Relaxed structures from a DFT study of SO2 adsorbed on α-cristobalite SiO2(101) with 4.9 single silanols per nm²

They can include metastable forms and reference structures, such as a clean host or a free molecule. Learned potentials proposed many of the starting structures, and made any amorphous part.

A slab (H16O66SSi32), relaxed in r2SCAN+rVV10 with the first 40 atoms held:
115
Lattice="12.8567 0 0 -2.0524 12.6918 0 0 0 25" pbc="T T F"
H 7.08 2.814 5
H 3.353 5.987 5
H -0.375 9.16 5
H 8.755 12.333 5
H 1.73 0.184 5.474
H 10.859 3.357 5.474
H 7.132 6.53 5.474
H 3.405 9.703 5.474
O 5.86 1.102 6.332
O 2.133 4.275 6.332
O 11.262 7.448 6.332
O 7.535 10.621 6.332
Si 6.589 2.542 6.355
Si 2.862 5.715 6.355
Si -0.866 8.888 6.355
Si 8.264 12.061 6.355
Si 2.254 0.294 6.843
O 9.267 0.518 6.773
Si 11.383 3.467 6.843
O 5.539 3.691 6.773
Si 7.656 6.64 6.843
O 1.812 6.864 6.773
Si 3.929 9.813 6.843
O 10.941 10.037 6.773
O 0 2.816 6.898
O 9.129 5.989 6.898
O 5.402 9.162 6.898
O 1.675 12.335 6.898
Si 5.232 0.017 7.345
O 2.383 1.84 7.29
Si 1.505 3.19 7.345
O 11.512 5.013 7.29
Si 10.634 6.363 7.345
O 7.785 8.186 7.29
Si 6.907 9.536 7.345
O 4.058 11.358 7.29
O 7.806 2.577 7.414
O 4.078 5.75 7.414
O 0.351 8.923 7.414
O 9.48 12.096 7.414
Si 1.644 8.063 7.848
Si 9.106 1.72 7.855
O 10.409 2.674 7.863
Si 5.377 4.893 7.855
O 6.681 5.846 7.864
O 2.953 9.013 7.866
Si 10.783 11.239 7.852
O -0.774 12.196 7.863
O 5.256 0.654 8.824
O 1.538 3.834 8.821
O 10.674 7.008 8.819
O 6.916 10.143 8.845
O 1.381 7.479 9.329
O 8.923 1.165 9.362
O 5.185 4.337 9.361
O 10.609 10.667 9.354
O 0.1 2.141 10.217
O 9.218 5.32 10.205
O 1.795 11.642 10.242
Si 4.603 0.383 10.27
Si 0.871 3.565 10.258
Si 10.006 6.735 10.253
O 5.455 8.502 10.285
Si 6.267 9.903 10.305
O 3.565 1.574 10.612
O -0.165 4.754 10.601
O 8.979 7.934 10.592
O 5.286 11.133 10.662
Si 1.914 7.644 10.846
Si 9.404 1.367 10.897
Si 5.655 4.523 10.901
Si -1.759 10.871 10.886
O 3.379 6.986 10.957
O 10.88 0.76 11.131
O 7.138 3.93 11.122
O -0.289 10.262 11.136
O 2.066 9.2 11.248
O 9.515 2.931 11.296
O 5.752 6.077 11.338
O -1.657 12.432 11.28
O 5.766 0.423 11.389
Si 12.428 1.124 11.37
O 2.03 3.582 11.387
Si 8.682 4.31 11.362
O 11.157 6.75 11.387
Si 4.876 7.438 11.367
O 7.447 9.888 11.42
Si 1.27 10.598 11.376
Si 3.343 2.71 11.747
Si -0.387 5.876 11.749
Si 8.795 9.062 11.736
O 8.364 0.581 11.849
O 4.622 3.696 11.833
O 0.89 6.864 11.831
O 10.04 10.081 11.823
Si 5.039 12.275 11.788
O -0.2 1.832 12.823
O 8.89 5.058 12.802
O 4.924 8.168 12.804
O 1.517 11.264 12.842
H 0.704 1.786 13.165
O 2.982 2.004 13.171
H 9.787 5.011 13.163
O -0.744 5.15 13.162
H 8.623 7.327 13.151
O 8.644 8.295 13.18
H 2.423 11.209 13.178
O 4.67 11.632 13.227
H -0.411 4.255 13.294
H 3.393 1.155 13.364
H 5.264 7.744 13.601
H 5.303 11.039 13.655
O 6.761 10.204 14.642
O 6.467 7.811 15.153
S 7.296 8.992 15.21

A slab (H16O66SSi32), relaxed in r2SCAN+rVV10 with the first 40 atoms held:
115
Lattice="12.8567 0 0 -2.0524 12.6918 0 0 0 25" pbc="T T F"
H 7.08 2.814 5
H 3.353 5.987 5
H -0.375 9.16 5
H 8.755 12.333 5
H 1.73 0.184 5.474
H 10.859 3.357 5.474
H 7.132 6.53 5.474
H 3.405 9.703 5.474
O 5.86 1.102 6.332
O 2.133 4.275 6.332
O 11.262 7.448 6.332
O 7.535 10.621 6.332
Si 6.589 2.542 6.355
Si 2.862 5.715 6.355
Si -0.866 8.888 6.355
Si 8.264 12.061 6.355
Si 2.254 0.294 6.843
O 9.267 0.518 6.773
Si 11.383 3.467 6.843
O 5.539 3.691 6.773
Si 7.656 6.64 6.843
O 1.812 6.864 6.773
Si 3.929 9.813 6.843
O 10.941 10.037 6.773
O 0 2.816 6.898
O 9.129 5.989 6.898
O 5.402 9.162 6.898
O 1.675 12.335 6.898
Si 5.232 0.017 7.345
O 2.383 1.84 7.29
Si 1.505 3.19 7.345
O 11.512 5.013 7.29
Si 10.634 6.363 7.345
O 7.785 8.186 7.29
Si 6.907 9.536 7.345
O 4.058 11.358 7.29
O 7.806 2.577 7.414
O 4.078 5.75 7.414
O 0.351 8.923 7.414
O 9.48 12.096 7.414
Si 1.651 8.062 7.849
Si 9.103 1.718 7.852
O 10.408 2.671 7.865
Si 5.38 4.893 7.85
O 6.68 5.851 7.862
O 2.95 9.022 7.864
Si 10.781 11.238 7.855
O -0.774 12.194 7.864
O 5.221 0.661 8.828
O 1.524 3.823 8.825
O 10.661 7.01 8.822
O 6.937 10.185 8.82
O 8.878 1.15 9.347
O 5.207 4.321 9.35
O 1.467 7.458 9.336
O 10.609 10.667 9.36
O 9.226 5.342 10.243
O 5.443 8.549 10.222
Si 4.567 0.465 10.287
O 0.054 2.2 10.279
Si 0.859 3.605 10.275
Si 9.995 6.768 10.265
Si 6.251 9.952 10.255
O 1.711 11.747 10.3
O -0.152 4.828 10.582
O 8.969 7.972 10.593
O 5.245 11.171 10.579
O 3.582 1.686 10.652
Si 9.385 1.347 10.873
Si 5.691 4.564 10.877
Si 1.942 7.694 10.866
Si 11.056 10.885 10.903
O 10.854 0.717 11.052
O 7.155 3.945 11.141
O 3.414 7.095 11.139
O 5.818 6.138 11.22
O 2.057 9.274 11.174
O -0.332 10.274 11.19
O 9.519 2.91 11.258
O -1.684 12.449 11.28
O 5.752 0.467 11.39
Si 12.381 1.131 11.381
O 2.022 3.654 11.393
Si 8.707 4.3 11.379
O 11.152 6.802 11.397
Si 4.958 7.495 11.36
O 7.403 9.951 11.39
Si 1.223 10.636 11.373
Si -0.381 5.936 11.742
Si 8.729 9.092 11.741
Si 5.011 12.281 11.736
O 8.345 0.568 11.843
Si 3.355 2.828 11.791
O 4.632 3.821 11.839
O 0.886 6.941 11.833
O 9.994 10.095 11.836
O 12.546 1.815 12.843
O 8.944 4.979 12.842
O 5.187 8.175 12.825
O 1.504 11.206 12.884
H 2.438 11.317 13.125
O 4.626 11.54 13.138
O 3.025 2.213 13.242
H 9.85 4.93 13.178
O -0.721 5.203 13.155
H 6.092 8.131 13.163
O 8.381 8.364 13.157
H -0.296 4.356 13.331
H 8.761 7.492 13.314
H 5.021 10.678 13.313
H 0.26 1.349 13.47
H 3.647 1.719 13.781
O -0.901 12.534 14.432
S 0.289 11.988 15.034
O 3.446 0.189 15.274

A slab (H16O66SSi32), relaxed in r2SCAN+rVV10 with the first 40 atoms held:
115
Lattice="12.8567 0 0 -2.0524 12.6918 0 0 0 25" pbc="T T F"
H 7.08 2.814 5
H 3.353 5.987 5
H -0.375 9.16 5
H 8.755 12.333 5
H 1.73 0.184 5.474
H 10.859 3.357 5.474
H 7.132 6.53 5.474
H 3.405 9.703 5.474
O 5.86 1.102 6.332
O 2.133 4.275 6.332
O 11.262 7.448 6.332
O 7.535 10.621 6.332
Si 6.589 2.542 6.355
Si 2.862 5.715 6.355
Si -0.866 8.888 6.355
Si 8.264 12.061 6.355
Si 2.254 0.294 6.843
O 9.267 0.518 6.773
Si 11.383 3.467 6.843
O 5.539 3.691 6.773
Si 7.656 6.64 6.843
O 1.812 6.864 6.773
Si 3.929 9.813 6.843
O 10.941 10.037 6.773
O 0 2.816 6.898
O 9.129 5.989 6.898
O 5.402 9.162 6.898
O 1.675 12.335 6.898
Si 5.232 0.017 7.345
O 2.383 1.84 7.29
Si 1.505 3.19 7.345
O 11.512 5.013 7.29
Si 10.634 6.363 7.345
O 7.785 8.186 7.29
Si 6.907 9.536 7.345
O 4.058 11.358 7.29
O 7.806 2.577 7.414
O 4.078 5.75 7.414
O 0.351 8.923 7.414
O 9.48 12.096 7.414
Si 1.645 8.063 7.849
Si 9.106 1.72 7.855
O 10.408 2.674 7.863
Si 5.377 4.892 7.855
O 6.68 5.848 7.863
O 2.954 9.013 7.866
Si 10.783 11.239 7.851
O -0.774 12.196 7.863
O 5.259 0.661 8.821
O 1.536 3.835 8.821
O 10.668 7.01 8.819
O 6.909 10.137 8.849
O 1.389 7.482 9.332
O 8.924 1.162 9.362
O 5.189 4.322 9.355
O 10.609 10.67 9.353
O 0.097 2.147 10.219
O 9.208 5.327 10.205
O 1.809 11.646 10.237
Si 4.604 0.393 10.265
Si 0.87 3.57 10.259
Si 9.999 6.739 10.253
Si 6.276 9.917 10.318
O 5.48 8.511 10.358
O 3.56 1.578 10.607
O -0.163 4.762 10.601
O 8.974 7.939 10.597
O 5.293 11.145 10.673
Si 9.411 1.373 10.895
Si 5.659 4.517 10.895
Si 1.915 7.649 10.853
Si -1.748 10.878 10.881
O 3.377 6.985 10.975
O 10.882 0.759 11.128
O 7.141 3.919 11.124
O -0.277 10.27 11.122
O 2.075 9.206 11.249
O 9.527 2.938 11.284
O 5.762 6.075 11.304
O -1.651 12.438 11.277
O 5.769 0.442 11.383
Si 12.429 1.127 11.372
O 2.03 3.587 11.387
Si 8.682 4.31 11.361
O 11.15 6.752 11.386
Si 4.87 7.422 11.4
O 7.462 9.917 11.428
Si 1.279 10.605 11.371
Si 3.343 2.713 11.745
Si -0.391 5.883 11.749
Si 8.807 9.074 11.734
O 4.623 3.697 11.829
O 0.882 6.876 11.832
O 10.062 10.077 11.819
Si 5.039 12.297 11.789
O 8.366 0.599 11.854
O -0.202 1.836 12.823
O 8.894 5.048 12.806
O 1.516 11.278 12.835
O 4.798 8.005 12.902
H 0.699 1.781 13.173
O 2.985 2.002 13.167
H 9.794 5.005 13.159
O -0.748 5.157 13.162
H 8.622 7.377 13.211
O 8.618 8.344 13.19
H 2.419 11.227 13.18
O 4.658 11.663 13.231
H 3.384 1.144 13.347
H -0.41 4.265 13.298
H 5.543 8.41 13.354
H 5.272 11.063 13.678
O 8.421 11.112 14.455
O 6.353 9.796 14.633
S 7.742 9.98 15.014

A slab (H16O66SSi32), relaxed in r2SCAN+rVV10 with the first 40 atoms held:
115
Lattice="12.8567 0 0 -2.0524 12.6918 0 0 0 25" pbc="T T F"
H 7.08 2.814 5
H 3.353 5.987 5
H -0.375 9.16 5
H 8.755 12.333 5
H 1.73 0.184 5.474
H 10.859 3.357 5.474
H 7.132 6.53 5.474
H 3.405 9.703 5.474
O 5.86 1.102 6.332
O 2.133 4.275 6.332
O 11.262 7.448 6.332
O 7.535 10.621 6.332
Si 6.589 2.542 6.355
Si 2.862 5.715 6.355
Si -0.866 8.888 6.355
Si 8.264 12.061 6.355
Si 2.254 0.294 6.843
O 9.267 0.518 6.773
Si 11.383 3.467 6.843
O 5.539 3.691 6.773
Si 7.656 6.64 6.843
O 1.812 6.864 6.773
Si 3.929 9.813 6.843
O 10.941 10.037 6.773
O 0 2.816 6.898
O 9.129 5.989 6.898
O 5.402 9.162 6.898
O 1.675 12.335 6.898
Si 5.232 0.017 7.345
O 2.383 1.84 7.29
Si 1.505 3.19 7.345
O 11.512 5.013 7.29
Si 10.634 6.363 7.345
O 7.785 8.186 7.29
Si 6.907 9.536 7.345
O 4.058 11.358 7.29
O 7.806 2.577 7.414
O 4.078 5.75 7.414
O 0.351 8.923 7.414
O 9.48 12.096 7.414
Si 9.102 1.718 7.847
O 10.409 2.669 7.867
Si 5.38 4.894 7.853
O 6.681 5.85 7.862
Si 1.65 8.065 7.854
O 2.953 9.019 7.863
Si 10.777 11.238 7.852
O -0.775 12.191 7.865
O 5.243 0.638 8.837
O 1.536 3.805 8.836
O 10.664 7.004 8.825
O 6.948 10.187 8.816
O 8.867 1.138 9.336
O 10.561 10.671 9.349
O 5.211 4.335 9.358
O 1.456 7.495 9.353
O 9.274 5.29 10.236
O 5.488 8.493 10.187
Si 6.268 9.91 10.244
Si 4.598 0.403 10.297
O 0.11 2.145 10.293
Si 0.901 3.56 10.296
Si 10.021 6.725 10.272
O 1.745 11.686 10.287
O -0.118 4.77 10.625
O 8.976 7.906 10.629
O 5.241 11.104 10.585
O 3.608 1.625 10.654
Si 9.39 1.311 10.855
Si 5.706 4.548 10.888
Si 1.947 7.699 10.885
Si 11.054 10.85 10.881
O 10.856 0.656 11.008
O 7.177 3.931 11.121
O 3.425 7.089 11.099
O -0.336 10.216 11.071
O 9.533 2.864 11.268
O 5.821 6.115 11.275
Si 4.965 7.479 11.346
O 2.055 9.262 11.275
O -1.688 12.403 11.31
O 5.774 0.382 11.411
Si 12.374 1.088 11.364
O 2.06 3.574 11.419
Si 8.731 4.263 11.376
O 11.185 6.763 11.393
O 7.425 9.913 11.374
Si 1.192 10.624 11.386
Si 8.742 9.053 11.745
O 8.37 0.52 11.834
Si 3.412 2.76 11.803
O 4.66 3.782 11.841
Si -0.352 5.901 11.76
O 0.916 6.9 11.843
O 10.007 10.057 11.833
Si 5.043 12.212 11.751
O 12.511 1.81 12.816
O 8.965 4.941 12.838
O 5.157 8.224 12.788
O 1.269 11.268 12.872
H 9.872 4.908 13.173
O -0.709 5.196 13.184
H 6.033 8.148 13.19
O 8.387 8.391 13.191
H 4.892 10.51 13.199
H 2.133 11.477 13.241
O 4.839 11.474 13.185
O 3.308 2.117 13.28
H 2.628 1.456 13.434
H -0.255 4.372 13.393
H 8.796 7.551 13.419
H 12.04 1.367 13.535
S 7.925 11.637 14.263
O 10.796 0.128 14.402
O 7.326 11.099 15.449

A slab (H16O66SSi32), relaxed in r2SCAN+rVV10 with the first 40 atoms held:
115
Lattice="12.8567 0 0 -2.0524 12.6918 0 0 0 25" pbc="T T F"
H 7.08 2.814 5
H 3.353 5.987 5
H -0.375 9.16 5
H 8.755 12.333 5
H 1.73 0.184 5.474
H 10.859 3.357 5.474
H 7.132 6.53 5.474
H 3.405 9.703 5.474
O 5.86 1.102 6.332
O 2.133 4.275 6.332
O 11.262 7.448 6.332
O 7.535 10.621 6.332
Si 6.589 2.542 6.355
Si 2.862 5.715 6.355
Si -0.866 8.888 6.355
Si 8.264 12.061 6.355
Si 2.254 0.294 6.843
O 9.267 0.518 6.773
Si 11.383 3.467 6.843
O 5.539 3.691 6.773
Si 7.656 6.64 6.843
O 1.812 6.864 6.773
Si 3.929 9.813 6.843
O 10.941 10.037 6.773
O 0 2.816 6.898
O 9.129 5.989 6.898
O 5.402 9.162 6.898
O 1.675 12.335 6.898
Si 5.232 0.017 7.345
O 2.383 1.84 7.29
Si 1.505 3.19 7.345
O 11.512 5.013 7.29
Si 10.634 6.363 7.345
O 7.785 8.186 7.29
Si 6.907 9.536 7.345
O 4.058 11.358 7.29
O 7.806 2.577 7.414
O 4.078 5.75 7.414
O 0.351 8.923 7.414
O 9.48 12.096 7.414
Si 1.645 8.064 7.846
Si 10.784 11.241 7.847
Si 9.105 1.716 7.855
O 10.406 2.674 7.863
Si 5.378 4.892 7.855
O 6.68 5.848 7.864
O 2.954 9.012 7.867
O -0.774 12.198 7.862
O 5.254 0.667 8.817
O 1.537 3.841 8.819
O 10.65 6.987 8.834
O 6.925 10.162 8.838
O 8.919 1.12 9.345
O 1.389 7.481 9.329
O 10.63 10.662 9.346
O 5.189 4.336 9.362
O 0.073 2.169 10.206
O 5.486 8.469 10.207
O 1.818 11.651 10.243
Si 4.617 0.397 10.27
Si 0.865 3.58 10.255
O 9.218 5.333 10.291
Si 10.005 6.746 10.29
Si 6.266 9.894 10.287
O 3.573 1.579 10.623
O -0.155 4.781 10.602
O 9.007 7.969 10.635
O 5.253 11.084 10.675
Si 1.919 7.655 10.844
Si 9.408 1.319 10.879
Si 5.666 4.508 10.903
Si -1.722 10.897 10.867
O 3.384 6.987 10.964
O 10.891 0.72 11.104
O 7.14 3.906 11.124
O -0.263 10.273 11.14
O 9.516 2.887 11.241
O 2.091 9.209 11.24
O -1.613 12.462 11.234
Si 12.429 1.127 11.349
O 5.759 6.071 11.329
Si 4.895 7.425 11.292
O 5.796 0.44 11.369
O 2.023 3.582 11.384
Si 8.688 4.264 11.4
O 11.176 6.778 11.408
O 7.426 9.872 11.422
Si 1.297 10.611 11.38
Si 8.812 9.124 11.748
O 8.386 0.518 11.839
Si 3.34 2.718 11.753
O 4.616 3.706 11.835
Si -0.373 5.893 11.759
O 0.906 6.883 11.84
O 10.065 10.134 11.811
Si 5.032 12.246 11.796
O 4.981 8.265 12.693
O -0.212 1.818 12.809
O 1.547 11.263 12.847
O 8.877 4.879 12.886
H 0.685 1.76 13.166
O 2.969 2.031 13.181
H 9.777 4.908 13.232
O -0.711 5.175 13.178
O 8.634 8.475 13.245
H 2.467 11.283 13.154
O 4.605 11.633 13.226
H -0.364 4.288 13.326
H 3.435 1.227 13.433
H 9.44 8.226 13.704
H 5.078 10.916 13.689
H 7.293 7.732 13.924
O 6.521 7.244 14.329
S 5.192 8.095 14.312
O 5.499 9.467 14.695
